Relaxed structures from a DFT study of gaseous AlMe(OSiH3); name: methyl(siloxo)aluminium

They can include metastable forms and fragments. An ion may have rearranged or come apart. Learned potentials proposed many of the starting structures.

The neutral form of AlMe(OSiH3) (1 Al, 1 C, 6 H, 1 O and 1 Si atoms, doublet), relaxed in ωB97X-D3(BJ):
10
pbc="F F F"
Al -0.802 -0.496 -0.938
C -0.559 1.081 -2.088
H -1.129 1.029 -3.017
H 0.504 1.184 -2.333
H -0.863 1.977 -1.537
Si 0.574 -0.962 1.997
O 0.033 -0.475 0.541
H 0.057 -2.315 2.331
H 0.127 -0.013 3.048
H 2.058 -1.01 1.996

The cation of AlMe(OSiH3) (1 Al, 1 C, 6 H, 1 O and 1 Si atoms, charge +1, singlet), relaxed in ωB97X-D3(BJ):
10
pbc="F F F"
Al -0.174 0.33 -0.635
C -0.615 1.186 -2.277
H -1.191 0.502 -2.906
H 0.3 1.472 -2.801
H -1.211 2.08 -2.078
Si 0.6 -1.155 2.218
O 0.201 -0.397 0.757
H -0.102 -2.451 2.215
H 0.128 -0.26 3.29
H 2.066 -1.308 2.216

The anion of AlMe(OSiH3) (1 Al, 1 C, 6 H, 1 O and 1 Si atoms, charge -1, singlet), relaxed in ωB97X-D3(BJ):
10
pbc="F F F"
Al -1.011 -1.67 -0.536
C -0.533 -0.036 -1.686
H -0.899 -0.129 -2.717
H 0.558 0.111 -1.732
H -0.961 0.887 -1.263
Si 0.551 0.146 1.562
O -0.269 -1.12 1.024
H -0.2 1.44 1.488
H 1.847 0.388 0.852
H 0.917 -0.016 3.008
